Relaxed structures from a DFT study of the fcc Ir(001) / 6.8 Cl atoms per nm² / fcc Ir(001) junction

They can include metastable forms and reference structures, such as a clean host or a free molecule. Learned potentials proposed many of the starting structures, and made any amorphous part.

The stack (Cl4Ir78), relaxed in r2SCAN under constraints:
82
Lattice="7.69 0 0 0 7.69 0 0 0 33" pbc="T T F"
Ir 1.922 0 6.5
Ir 5.767 0 6.5
Ir 0 1.922 6.5
Ir 3.845 1.922 6.5
Ir 1.922 3.845 6.5
Ir 5.767 3.845 6.5
Ir 0 5.767 6.5
Ir 3.845 5.767 6.5
Ir 0 0 8.422
Ir 3.845 0 8.422
Ir 1.922 1.922 8.422
Ir 5.767 1.922 8.422
Ir 0 3.845 8.422
Ir 3.845 3.845 8.422
Ir 1.922 5.767 8.422
Ir 5.767 5.767 8.422
Ir 5.76 0.006 10.31
Ir 7.683 1.918 10.337
Ir 5.774 3.85 10.337
Ir 0.006 5.762 10.31
Ir 3.849 5.774 10.337
Ir 1.917 7.684 10.337
Ir 3.843 1.923 10.378
Ir 1.924 3.845 10.378
Ir 0.025 0.025 12.227
Ir 5.741 5.743 12.226
Ir 3.845 0.022 12.29
Ir 1.943 1.944 12.276
Ir 5.746 1.922 12.288
Ir 0.02 3.847 12.288
Ir 3.824 3.824 12.276
Ir 1.92 5.747 12.29
Ir 7.659 1.879 14.097
Ir 5.797 3.89 14.097
Ir 3.888 5.797 14.098
Ir 7.655 5.802 14.076
Ir 1.877 7.662 14.099
Ir 5.8 7.657 14.075
Cl 3.012 0.734 15.991
Cl 5.028 2.758 15.989
Cl 0.733 3.012 15.99
Cl 2.75 5.036 15.989
Ir 5.84 5.843 15.99
Ir 7.612 7.617 15.99
Ir 7.655 1.88 17.883
Ir 5.793 3.891 17.883
Ir 3.885 5.798 17.881
Ir 7.652 5.803 17.904
Ir 1.874 7.663 17.882
Ir 5.797 7.658 17.903
Ir 3.842 0.023 19.69
Ir 1.939 1.946 19.703
Ir 5.742 1.923 19.692
Ir 0.016 3.848 19.692
Ir 3.819 3.826 19.703
Ir 1.917 5.748 19.69
Ir 0.021 0.027 19.753
Ir 5.737 5.745 19.753
Ir 3.839 1.925 21.601
Ir 7.678 1.92 21.642
Ir 1.919 3.847 21.601
Ir 5.77 3.852 21.642
Ir 3.845 5.776 21.642
Ir 1.913 7.686 21.642
Ir 5.756 0.008 21.67
Ir 0.002 5.764 21.67
Ir 3.84 0.002 23.557
Ir 7.685 0.002 23.557
Ir 1.917 1.925 23.557
Ir 5.762 1.925 23.557
Ir 3.84 3.847 23.557
Ir 7.685 3.847 23.557
Ir 1.917 5.77 23.557
Ir 5.762 5.77 23.557
Ir 1.917 0.002 25.479
Ir 5.762 0.002 25.479
Ir 3.84 1.925 25.479
Ir 7.685 1.925 25.479
Ir 1.917 3.847 25.479
Ir 5.762 3.847 25.479
Ir 3.84 5.77 25.479
Ir 7.685 5.77 25.479

The stack (Cl4Ir82), relaxed in r2SCAN under constraints:
86
Lattice="7.69 0 0 0 7.69 0 0 0 33" pbc="T T F"
Ir 1.922 0 6.5
Ir 5.767 0 6.5
Ir 0 1.922 6.5
Ir 3.845 1.922 6.5
Ir 1.922 3.845 6.5
Ir 5.767 3.845 6.5
Ir 0 5.767 6.5
Ir 3.845 5.767 6.5
Ir 0 0 8.422
Ir 3.845 0 8.422
Ir 1.922 1.922 8.422
Ir 5.767 1.922 8.422
Ir 0 3.845 8.422
Ir 3.845 3.845 8.422
Ir 1.922 5.767 8.422
Ir 5.767 5.767 8.422
Ir 5.767 0.002 10.333
Ir 0.001 1.922 10.339
Ir 3.856 1.922 10.333
Ir 5.767 3.843 10.333
Ir 7.686 5.767 10.32
Ir 1.921 3.849 10.35
Ir 3.832 5.767 10.38
Ir 1.921 7.686 10.351
Ir 5.814 5.767 12.213
Ir 0.028 0.002 12.26
Ir 3.832 0.002 12.278
Ir 1.912 1.922 12.287
Ir 5.755 1.922 12.256
Ir 0.028 3.842 12.259
Ir 3.832 3.843 12.278
Ir 1.96 5.767 12.29
Ir 5.811 0.011 14.131
Ir 3.901 1.922 14.109
Ir 5.811 3.833 14.131
Ir 1.84 0.001 14.204
Ir 7.649 1.922 14.203
Ir 1.84 3.844 14.204
Ir 7.687 5.767 14.153
Cl 4.595 5.766 14.805
Cl 3.148 0.382 16.149
Cl 3.148 3.457 16.15
Ir 5.857 1.922 16.15
Ir 7.598 3.876 16.15
Ir 1.663 5.767 16.15
Ir 7.598 7.659 16.15
Cl 4.598 5.767 17.491
Ir 1.84 0.001 18.096
Ir 7.649 1.922 18.097
Ir 1.84 3.844 18.096
Ir 7.687 5.767 18.147
Ir 5.81 0.011 18.169
Ir 3.9 1.922 18.192
Ir 5.81 3.834 18.17
Ir 0.028 0.002 20.04
Ir 3.832 0.002 20.022
Ir 1.912 1.922 20.013
Ir 5.755 1.922 20.044
Ir 0.028 3.842 20.041
Ir 3.832 3.843 20.022
Ir 1.96 5.767 20.01
Ir 5.814 5.767 20.087
Ir 1.92 3.849 21.95
Ir 3.832 5.767 21.92
Ir 1.92 7.686 21.95
Ir 5.767 0.002 21.967
Ir 0.001 1.922 21.962
Ir 3.856 1.922 21.967
Ir 5.767 3.842 21.967
Ir 7.686 5.767 21.981
Ir 0 0 23.878
Ir 3.844 0 23.878
Ir 1.922 1.922 23.878
Ir 5.767 1.922 23.878
Ir 0 3.845 23.878
Ir 3.844 3.845 23.878
Ir 1.922 5.767 23.878
Ir 5.767 5.767 23.878
Ir 1.922 0 25.8
Ir 5.767 0 25.8
Ir 0 1.922 25.8
Ir 3.844 1.922 25.8
Ir 1.922 3.845 25.8
Ir 5.767 3.845 25.8
Ir 0 5.767 25.8
Ir 3.844 5.767 25.8

The stack (Cl4Ir82), relaxed in r2SCAN under constraints:
86
Lattice="7.69 0 0 0 7.69 0 0 0 33" pbc="T T F"
Ir 1.922 0 6.5
Ir 5.767 0 6.5
Ir 0 1.922 6.5
Ir 3.845 1.922 6.5
Ir 1.922 3.845 6.5
Ir 5.767 3.845 6.5
Ir 0 5.767 6.5
Ir 3.845 5.767 6.5
Ir 0 0 8.422
Ir 3.845 0 8.422
Ir 1.922 1.922 8.422
Ir 5.767 1.922 8.422
Ir 0 3.845 8.422
Ir 3.845 3.845 8.422
Ir 1.922 5.767 8.422
Ir 5.767 5.767 8.422
Ir 1.915 0.004 10.332
Ir 0.001 1.92 10.329
Ir 3.847 1.93 10.336
Ir 1.925 3.846 10.324
Ir 5.769 3.842 10.318
Ir 3.854 5.761 10.34
Ir 5.768 0.01 10.39
Ir 7.687 5.763 10.361
Ir 3.84 7.675 12.243
Ir 7.66 0.017 12.332
Ir 1.912 1.901 12.25
Ir 5.783 1.919 12.264
Ir 0 3.841 12.27
Ir 3.866 3.84 12.253
Ir 1.908 5.764 12.26
Ir 5.772 5.785 12.295
Ir 1.873 0.045 14.143
Ir 3.795 1.927 14.094
Ir 0.045 5.708 14.137
Ir 3.838 5.698 14.084
Ir 0.044 1.993 14.209
Ir 1.951 3.845 14.193
Ir 5.798 3.853 14.205
Cl 5.027 0.298 15.145
Ir 3.839 3.767 16.014
Ir 0.145 3.859 16.14
Cl 7.277 6.817 16.147
Ir 1.971 2.024 16.174
Cl 2.529 6.756 16.167
Ir 5.966 2.117 16.3
Cl 4.779 5.585 17.169
Ir 0.164 2.039 18.12
Ir 4.008 2.03 18.108
Ir 2.071 3.89 18.104
Ir 2.07 0.175 18.176
Ir 5.968 0.185 18.23
Ir 6.011 3.957 18.22
Ir 0.242 5.839 18.171
Ir 4.033 0.099 20.019
Ir 2.115 2.042 20.043
Ir 4.022 3.964 20.05
Ir 2.145 5.867 19.981
Ir 0.207 0.12 20.054
Ir 5.939 2.044 20.06
Ir 0.203 3.982 20.063
Ir 5.965 5.898 20.071
Ir 4.037 5.874 21.923
Ir 2.118 0.12 21.952
Ir 5.951 0.123 21.973
Ir 0.19 2.038 21.989
Ir 4.036 2.042 21.996
Ir 2.114 3.963 21.984
Ir 5.958 3.954 21.978
Ir 0.2 5.879 21.982
Ir 0.192 0.116 23.891
Ir 4.037 0.116 23.891
Ir 2.115 2.038 23.891
Ir 5.959 2.038 23.891
Ir 0.192 3.961 23.891
Ir 4.037 3.961 23.891
Ir 2.115 5.883 23.891
Ir 5.959 5.883 23.891
Ir 2.114 0.116 25.813
Ir 5.959 0.116 25.813
Ir 0.192 2.038 25.813
Ir 4.037 2.038 25.813
Ir 2.114 3.961 25.813
Ir 5.959 3.961 25.813
Ir 0.192 5.883 25.813
Ir 4.037 5.883 25.813

The stack (Cl4Ir83), relaxed in r2SCAN under constraints:
87
Lattice="7.69 0 0 0 7.69 0 0 0 33" pbc="T T F"
Ir 1.922 0 6.5
Ir 5.767 0 6.5
Ir 0 1.922 6.5
Ir 3.845 1.922 6.5
Ir 1.922 3.845 6.5
Ir 5.767 3.845 6.5
Ir 0 5.767 6.5
Ir 3.845 5.767 6.5
Ir 0 0 8.422
Ir 3.845 0 8.422
Ir 1.922 1.922 8.422
Ir 5.767 1.922 8.422
Ir 0 3.845 8.422
Ir 3.845 3.845 8.422
Ir 1.922 5.767 8.422
Ir 5.767 5.767 8.422
Ir 5.771 0.003 10.332
Ir 3.847 1.922 10.338
Ir 7.687 1.919 10.332
Ir 5.767 3.841 10.338
Ir 0 5.769 10.339
Ir 1.921 7.689 10.338
Ir 1.917 3.848 10.353
Ir 3.842 5.772 10.352
Ir 5.777 1.912 12.241
Ir 7.685 0.005 12.27
Ir 1.921 1.923 12.293
Ir 0.023 3.844 12.286
Ir 3.847 3.843 12.29
Ir 1.917 5.772 12.251
Ir 5.767 5.769 12.292
Ir 3.844 7.666 12.285
Ir 3.885 1.878 14.103
Ir 5.81 3.805 14.104
Ir 1.899 0.02 14.187
Ir 0.013 1.909 14.232
Ir 1.86 3.819 14.174
Ir 3.87 5.83 14.173
Ir 7.671 5.79 14.185
Ir 5.781 7.676 14.233
Cl 3.543 4.146 15.828
Ir 0.018 7.671 16.033
Ir 3.817 0.075 16.078
Ir 5.852 1.837 16.124
Ir 7.613 3.873 16.079
Ir 1.822 5.868 16.169
Cl 2.423 1.799 16.969
Cl 5.892 5.264 16.968
Ir 5.059 0.695 18.345
Ir 6.994 2.63 18.346
Ir 1.08 4.679 18.385
Ir 3.01 6.609 18.384
Ir 1.107 0.748 18.47
Ir 6.94 6.581 18.469
Cl 4.025 3.665 18.576
Ir 3.089 0.775 20.299
Ir 6.919 0.769 20.307
Ir 5.074 2.615 20.312
Ir 1.151 2.704 20.299
Ir 6.913 4.6 20.3
Ir 2.981 4.707 20.326
Ir 4.984 6.538 20.299
Ir 1.132 6.557 20.334
Ir 1.157 0.782 22.231
Ir 3.072 2.694 22.211
Ir 4.994 4.617 22.211
Ir 6.907 6.531 22.231
Ir 4.983 0.779 22.253
Ir 6.91 2.705 22.252
Ir 1.149 4.611 22.251
Ir 3.079 6.539 22.251
Ir 3.07 0.773 24.153
Ir 6.915 0.773 24.153
Ir 1.147 2.696 24.153
Ir 4.992 2.696 24.153
Ir 3.07 4.618 24.153
Ir 6.915 4.618 24.153
Ir 1.147 6.541 24.153
Ir 4.992 6.541 24.153
Ir 1.147 0.773 26.076
Ir 4.992 0.773 26.076
Ir 3.07 2.696 26.076
Ir 6.915 2.696 26.076
Ir 1.147 4.618 26.076
Ir 4.992 4.618 26.076
Ir 3.07 6.541 26.076
Ir 6.915 6.541 26.076

The stack (Cl4Ir79), relaxed in r2SCAN under constraints:
83
Lattice="7.69 0 0 0 7.69 0 0 0 33" pbc="T T F"
Ir 1.922 0 6.5
Ir 5.767 0 6.5
Ir 0 1.922 6.5
Ir 3.845 1.922 6.5
Ir 1.922 3.845 6.5
Ir 5.767 3.845 6.5
Ir 0 5.767 6.5
Ir 3.845 5.767 6.5
Ir 0 0 8.422
Ir 3.845 0 8.422
Ir 1.922 1.922 8.422
Ir 5.767 1.922 8.422
Ir 0 3.845 8.422
Ir 3.845 3.845 8.422
Ir 1.922 5.767 8.422
Ir 5.767 5.767 8.422
Ir 0.001 1.921 10.318
Ir 3.837 1.915 10.33
Ir 1.923 3.838 10.346
Ir 0.008 5.775 10.331
Ir 1.926 7.687 10.322
Ir 5.774 7.689 10.346
Ir 5.765 3.848 10.353
Ir 3.843 5.769 10.389
Ir 5.769 1.902 12.248
Ir 0.021 3.842 12.247
Ir 1.959 1.94 12.26
Ir 3.846 3.888 12.3
Ir 1.938 5.772 12.303
Ir 5.725 5.767 12.3
Ir 3.841 7.673 12.304
Ir 7.671 7.654 12.26
Ir 5.814 3.799 14.049
Ir 1.878 0.044 14.113
Ir 5.808 0.031 14.143
Ir 0.009 1.914 14.133
Ir 3.81 1.911 14.149
Ir 1.891 3.805 14.143
Ir 0.013 5.802 14.149
Ir 0.066 0.083 16.035
Ir 1.838 1.856 16.035
Cl 4.952 2.602 16.132
Cl 7.003 4.661 16.131
Cl 2.655 4.93 16.053
Cl 4.68 6.958 16.051
Ir 5.784 0.045 17.963
Ir 1.864 0.057 17.988
Ir 0.015 1.906 17.958
Ir 3.754 1.908 17.997
Ir 1.874 3.828 17.965
Ir 0.016 5.857 17.998
Ir 7.635 0.019 19.847
Ir 1.904 1.974 19.847
Ir 5.743 1.967 19.772
Ir 3.839 3.89 19.794
Ir 7.644 3.868 19.774
Ir 1.924 5.796 19.78
Ir 5.722 5.772 19.793
Ir 3.815 7.687 19.779
Ir 5.744 0.031 21.733
Ir 3.814 1.942 21.731
Ir 1.889 3.867 21.733
Ir 5.74 3.87 21.687
Ir 3.819 5.792 21.695
Ir 7.67 5.797 21.73
Ir 1.903 0.018 21.759
Ir 7.656 1.954 21.758
Ir 3.819 0.025 23.647
Ir 7.664 0.025 23.647
Ir 1.897 1.947 23.647
Ir 5.742 1.947 23.647
Ir 3.819 3.87 23.647
Ir 7.664 3.87 23.647
Ir 1.897 5.792 23.647
Ir 5.742 5.792 23.647
Ir 1.897 0.025 25.569
Ir 5.742 0.025 25.569
Ir 3.819 1.947 25.569
Ir 7.664 1.947 25.569
Ir 1.897 3.87 25.569
Ir 5.742 3.87 25.569
Ir 3.819 5.792 25.569
Ir 7.664 5.792 25.569

The stack (Cl4Ir81), relaxed in r2SCAN under constraints:
85
Lattice="7.69 0 0 0 7.69 0 0 0 33" pbc="T T F"
Ir 1.922 0 6.5
Ir 5.767 0 6.5
Ir 0 1.922 6.5
Ir 3.845 1.922 6.5
Ir 1.922 3.845 6.5
Ir 5.767 3.845 6.5
Ir 0 5.767 6.5
Ir 3.845 5.767 6.5
Ir 0 0 8.422
Ir 3.845 0 8.422
Ir 1.922 1.922 8.422
Ir 5.767 1.922 8.422
Ir 0 3.845 8.422
Ir 3.845 3.845 8.422
Ir 1.922 5.767 8.422
Ir 5.767 5.767 8.422
Ir 1.924 0.004 10.341
Ir 5.775 0.005 10.342
Ir 0.006 1.926 10.322
Ir 3.852 1.92 10.34
Ir 1.916 3.85 10.348
Ir 5.767 3.842 10.342
Ir 0.003 5.772 10.32
Ir 3.829 5.761 10.378
Ir 0.014 3.844 12.247
Ir 5.796 5.767 12.21
Ir 0.006 7.687 12.242
Ir 1.899 1.921 12.306
Ir 5.743 1.932 12.263
Ir 3.837 3.858 12.284
Ir 1.961 5.752 12.307
Ir 3.824 7.677 12.296
Ir 3.908 1.861 14.115
Ir 5.782 3.855 14.134
Ir 1.862 7.669 14.147
Ir 5.801 7.686 14.124
Ir 7.638 1.917 14.181
Ir 1.815 3.879 14.219
Ir 0.018 5.782 14.161
Cl 4.696 5.795 15.021
Cl 2.615 2.523 15.927
Ir 7.651 0.03 16.118
Ir 5.847 1.935 16.099
Ir 7.5 3.938 16.152
Ir 1.669 5.797 16.152
Cl 3.755 0.132 16.948
Cl 3.774 4.781 17.332
Ir 7.62 1.942 18.104
Ir 7.543 5.797 18.083
Ir 5.721 0.067 18.167
Ir 5.738 3.78 18.157
Ir 1.8 3.88 18.177
Ir 1.792 7.628 18.175
Ir 7.597 0.005 20.005
Ir 1.851 1.911 19.994
Ir 5.645 1.918 20.033
Ir 7.599 3.842 20.022
Ir 1.843 5.758 20.043
Ir 5.679 5.771 19.996
Ir 3.759 3.808 20.068
Ir 3.755 7.676 20.052
Ir 3.758 1.916 21.933
Ir 1.825 3.839 21.948
Ir 5.679 3.839 21.945
Ir 3.749 5.757 21.928
Ir 1.838 7.679 21.946
Ir 7.605 1.914 21.956
Ir 7.591 5.767 21.959
Ir 5.672 7.684 21.953
Ir 1.831 1.917 23.864
Ir 5.676 1.917 23.864
Ir 3.753 3.839 23.864
Ir 7.598 3.839 23.864
Ir 1.831 5.762 23.864
Ir 5.676 5.762 23.864
Ir 3.753 7.684 23.864
Ir 7.598 7.684 23.864
Ir 3.753 1.917 25.787
Ir 7.598 1.917 25.787
Ir 1.831 3.839 25.787
Ir 5.676 3.839 25.787
Ir 3.753 5.762 25.787
Ir 7.598 5.762 25.787
Ir 1.831 7.684 25.787
Ir 5.676 7.684 25.787

The stack (Cl4Ir82), relaxed in r2SCAN under constraints:
86
Lattice="7.69 0 0 0 7.69 0 0 0 33" pbc="T T F"
Ir 1.922 0 6.5
Ir 5.767 0 6.5
Ir 0 1.922 6.5
Ir 3.845 1.922 6.5
Ir 1.922 3.845 6.5
Ir 5.767 3.845 6.5
Ir 0 5.767 6.5
Ir 3.845 5.767 6.5
Ir 0 0 8.422
Ir 3.845 0 8.422
Ir 1.922 1.922 8.422
Ir 5.767 1.922 8.422
Ir 0 3.845 8.422
Ir 3.845 3.845 8.422
Ir 1.922 5.767 8.422
Ir 5.767 5.767 8.422
Ir 1.924 0.003 10.324
Ir 0.007 1.915 10.334
Ir 3.841 1.922 10.338
Ir 1.923 3.846 10.321
Ir 5.766 3.846 10.321
Ir 3.844 5.766 10.343
Ir 7.686 5.766 10.34
Ir 5.77 7.686 10.41
Ir 5.767 1.968 12.211
Ir 7.683 3.867 12.246
Ir 1.923 1.914 12.273
Ir 3.851 3.872 12.261
Ir 1.936 5.769 12.271
Ir 5.769 5.792 12.327
Ir 0.02 7.683 12.278
Ir 3.836 7.681 12.281
Ir 0.018 1.971 14.136
Ir 3.828 1.968 14.144
Ir 0.034 5.672 14.123
Ir 1.958 0.015 14.156
Ir 1.917 3.771 14.193
Ir 5.764 3.911 14.196
Ir 3.78 5.703 14.193
Cl 5.783 0.882 14.773
Ir 1.934 1.896 16.139
Ir 7.666 3.72 16.138
Ir 3.786 3.765 16.139
Ir 1.847 5.697 16.139
Cl 4.686 6.574 16.139
Cl 7.533 6.872 16.139
Cl 5.783 0.886 17.497
Ir 1.958 0.015 18.121
Ir 0.018 1.971 18.141
Ir 3.829 1.968 18.133
Ir 1.917 3.771 18.084
Ir 5.764 3.911 18.082
Ir 3.78 5.703 18.084
Ir 0.034 5.672 18.155
Ir 5.769 5.792 19.95
Ir 1.924 1.914 20.004
Ir 3.852 3.871 20.016
Ir 7.684 3.867 20.031
Ir 1.937 5.769 20.006
Ir 0.02 7.683 19.999
Ir 3.837 7.68 19.996
Ir 5.768 1.967 20.067
Ir 0.008 1.915 21.943
Ir 3.842 1.921 21.939
Ir 3.844 5.765 21.934
Ir 7.687 5.765 21.937
Ir 5.77 7.685 21.867
Ir 1.924 0.003 21.953
Ir 1.923 3.845 21.956
Ir 5.766 3.846 21.956
Ir 1.923 1.921 23.854
Ir 5.768 1.921 23.854
Ir 0.001 3.844 23.854
Ir 3.846 3.844 23.854
Ir 1.923 5.766 23.854
Ir 5.768 5.766 23.854
Ir 0.001 7.689 23.854
Ir 3.846 7.689 23.854
Ir 0.001 1.921 25.777
Ir 3.846 1.921 25.777
Ir 1.923 3.844 25.777
Ir 5.768 3.844 25.777
Ir 0.001 5.766 25.777
Ir 3.846 5.766 25.777
Ir 1.923 7.689 25.777
Ir 5.768 7.689 25.777

The stack (Cl4Ir80), relaxed in r2SCAN under constraints:
84
Lattice="7.69 0 0 0 7.69 0 0 0 33" pbc="T T F"
Ir 1.922 0 6.5
Ir 5.767 0 6.5
Ir 0 1.922 6.5
Ir 3.845 1.922 6.5
Ir 1.922 3.845 6.5
Ir 5.767 3.845 6.5
Ir 0 5.767 6.5
Ir 3.845 5.767 6.5
Ir 0 0 8.422
Ir 3.845 0 8.422
Ir 1.922 1.922 8.422
Ir 5.767 1.922 8.422
Ir 0 3.845 8.422
Ir 3.845 3.845 8.422
Ir 1.922 5.767 8.422
Ir 5.767 5.767 8.422
Ir 1.916 0.003 10.335
Ir 3.85 1.928 10.343
Ir 7.682 1.916 10.34
Ir 5.777 3.843 10.318
Ir 0.008 5.769 10.329
Ir 3.849 5.766 10.349
Ir 5.762 7.687 10.312
Ir 1.916 3.839 10.397
Ir 5.787 1.928 12.246
Ir 5.753 5.761 12.242
Ir 3.841 7.673 12.249
Ir 0.024 0.025 12.255
Ir 1.92 1.963 12.305
Ir 3.823 3.842 12.301
Ir 0.013 3.854 12.301
Ir 1.921 5.739 12.31
Ir 3.931 1.908 14.066
Ir 3.903 5.788 14.14
Ir 7.631 5.797 14.106
Ir 1.867 7.663 14.105
Ir 7.654 1.922 14.18
Ir 5.747 3.858 14.166
Ir 5.758 7.675 14.167
Ir 5.763 1.837 16.005
Ir 5.881 5.754 16.043
Cl 2.921 0.588 16.05
Cl 0.974 3.025 16.052
Cl 2.722 5.242 16.062
Ir 7.586 7.642 16.061
Cl 4.015 2.829 17.127
Ir 1.849 0.02 18.035
Ir 5.793 0.036 17.978
Ir 7.655 1.954 17.952
Ir 5.777 3.969 18.033
Ir 7.63 5.833 18.036
Ir 3.89 5.908 17.997
Ir 3.844 0.1 19.815
Ir 0.023 3.907 19.81
Ir 1.912 5.809 19.816
Ir 0.002 0.092 19.873
Ir 1.929 2.001 19.855
Ir 5.778 1.989 19.866
Ir 3.82 3.923 19.893
Ir 5.737 5.842 19.897
Ir 3.846 1.991 21.745
Ir 1.918 3.91 21.741
Ir 1.914 0.067 21.78
Ir 5.755 0.07 21.801
Ir 7.685 1.987 21.784
Ir 5.774 3.907 21.789
Ir 0.001 5.832 21.793
Ir 3.845 5.843 21.782
Ir 3.842 0.068 23.696
Ir 7.687 0.068 23.696
Ir 1.919 1.991 23.696
Ir 5.764 1.991 23.696
Ir 3.842 3.913 23.696
Ir 7.687 3.913 23.696
Ir 1.919 5.836 23.696
Ir 5.764 5.836 23.696
Ir 1.919 0.068 25.619
Ir 5.764 0.068 25.619
Ir 3.842 1.991 25.619
Ir 7.687 1.991 25.619
Ir 1.919 3.913 25.619
Ir 5.764 3.913 25.619
Ir 3.842 5.836 25.619
Ir 7.687 5.836 25.619

The stack (Cl4Ir77), relaxed in r2SCAN under constraints:
81
Lattice="7.69 0 0 0 7.69 0 0 0 33" pbc="T T F"
Ir 1.922 0 6.5
Ir 5.767 0 6.5
Ir 0 1.922 6.5
Ir 3.845 1.922 6.5
Ir 1.922 3.845 6.5
Ir 5.767 3.845 6.5
Ir 0 5.767 6.5
Ir 3.845 5.767 6.5
Ir 0 0 8.422
Ir 3.845 0 8.422
Ir 1.922 1.922 8.422
Ir 5.767 1.922 8.422
Ir 0 3.845 8.422
Ir 3.845 3.845 8.422
Ir 1.922 5.767 8.422
Ir 5.767 5.767 8.422
Ir 5.762 0.005 10.308
Ir 7.686 1.917 10.337
Ir 5.776 3.849 10.341
Ir 0.008 5.759 10.312
Ir 3.85 5.771 10.337
Ir 1.919 7.682 10.34
Ir 3.842 1.925 10.376
Ir 1.922 3.846 10.378
Ir 0.026 0.018 12.229
Ir 5.748 5.743 12.228
Ir 3.844 0.024 12.285
Ir 1.942 1.943 12.272
Ir 5.745 1.923 12.282
Ir 0.021 3.84 12.297
Ir 3.825 3.825 12.271
Ir 1.928 5.746 12.301
Ir 5.783 7.675 14.034
Ir 7.657 1.875 14.107
Ir 5.793 3.892 14.09
Ir 3.894 5.799 14.107
Ir 7.643 5.814 14.108
Ir 1.875 7.666 14.091
Cl 2.994 0.759 15.963
Cl 5.004 2.774 15.96
Cl 0.69 3.068 15.979
Cl 2.695 5.082 15.977
Ir 5.835 5.863 16.017
Ir 7.589 7.625 16.014
Ir 1.806 0.019 17.83
Ir 5.746 3.959 17.828
Ir 5.815 7.64 17.843
Ir 7.602 1.929 17.857
Ir 3.836 5.853 17.857
Ir 3.8 0.076 19.632
Ir 1.895 1.984 19.625
Ir 5.693 1.966 19.633
Ir 3.781 3.87 19.626
Ir 7.634 3.93 19.632
Ir 1.836 5.821 19.63
Ir 7.642 0.039 19.652
Ir 5.725 5.814 19.651
Ir 3.784 1.981 21.529
Ir 1.873 3.892 21.516
Ir 1.862 0.05 21.565
Ir 5.703 0.062 21.596
Ir 7.631 1.977 21.568
Ir 5.717 3.904 21.565
Ir 3.788 5.823 21.568
Ir 7.643 5.812 21.579
Ir 3.79 0.054 23.477
Ir 7.635 0.054 23.477
Ir 1.867 1.976 23.477
Ir 5.712 1.976 23.477
Ir 3.79 3.899 23.477
Ir 7.635 3.899 23.477
Ir 1.867 5.821 23.477
Ir 5.712 5.821 23.477
Ir 1.867 0.054 25.399
Ir 5.712 0.054 25.399
Ir 3.79 1.976 25.399
Ir 7.635 1.976 25.399
Ir 1.867 3.899 25.399
Ir 5.712 3.899 25.399
Ir 3.79 5.821 25.399
Ir 7.635 5.821 25.399

The stack (Cl4Ir82), relaxed in r2SCAN under constraints:
86
Lattice="7.69 0 0 0 7.69 0 0 0 33" pbc="T T F"
Ir 1.922 0 6.5
Ir 5.767 0 6.5
Ir 0 1.922 6.5
Ir 3.845 1.922 6.5
Ir 1.922 3.845 6.5
Ir 5.767 3.845 6.5
Ir 0 5.767 6.5
Ir 3.845 5.767 6.5
Ir 0 0 8.422
Ir 3.845 0 8.422
Ir 1.922 1.922 8.422
Ir 5.767 1.922 8.422
Ir 0 3.845 8.422
Ir 3.845 3.845 8.422
Ir 1.922 5.767 8.422
Ir 5.767 5.767 8.422
Ir 1.92 0 10.344
Ir 5.768 0.007 10.332
Ir 0.005 1.929 10.335
Ir 3.845 1.925 10.335
Ir 1.921 3.847 10.336
Ir 0 5.764 10.329
Ir 5.756 3.835 10.366
Ir 3.847 5.758 10.358
Ir 3.85 0.027 12.248
Ir 7.685 0.01 12.249
Ir 3.837 3.858 12.247
Ir 5.76 5.785 12.224
Ir 1.909 1.918 12.263
Ir 5.788 1.966 12.285
Ir 0.005 3.829 12.27
Ir 1.94 5.763 12.26
Ir 5.773 0.053 14.125
Ir 3.923 1.897 14.131
Ir 1.821 3.859 14.134
Ir 0.026 5.848 14.077
Ir 0.002 1.84 14.236
Ir 1.966 7.689 14.178
Cl 6.075 4.614 15.08
Cl 3.736 6.543 15.129
Cl 3.469 3.482 15.744
Ir 1.661 5.609 16.224
Ir 0.01 7.604 16.201
Ir 5.754 1.634 16.272
Ir 1.958 1.728 16.263
Ir 0.001 3.549 16.322
Cl 4.656 5.535 17.482
Ir 3.853 1.67 18.225
Ir 7.648 1.694 18.19
Ir 1.873 3.632 18.248
Ir 0.055 5.565 18.238
Ir 1.897 7.494 18.172
Ir 5.813 7.459 18.224
Ir 5.798 3.608 18.269
Ir 1.929 1.708 20.109
Ir 5.758 1.697 20.108
Ir 0.025 3.638 20.136
Ir 3.85 3.615 20.09
Ir 1.974 5.554 20.086
Ir 0.033 7.469 20.129
Ir 3.838 7.466 20.08
Ir 5.814 5.558 20.167
Ir 1.936 3.628 22.049
Ir 5.79 3.62 22.036
Ir 3.841 5.553 21.997
Ir 1.937 7.479 22.04
Ir 5.789 7.478 22.033
Ir 0.015 1.709 22.056
Ir 3.863 1.705 22.05
Ir 0.016 5.553 22.062
Ir 1.937 1.708 23.958
Ir 5.782 1.708 23.958
Ir 0.015 3.63 23.958
Ir 3.86 3.63 23.958
Ir 1.937 5.553 23.958
Ir 5.782 5.553 23.958
Ir 0.015 7.475 23.958
Ir 3.86 7.475 23.958
Ir 0.015 1.708 25.88
Ir 3.86 1.708 25.88
Ir 1.937 3.63 25.88
Ir 5.782 3.63 25.88
Ir 0.015 5.553 25.88
Ir 3.86 5.553 25.88
Ir 1.937 7.475 25.88
Ir 5.782 7.475 25.88
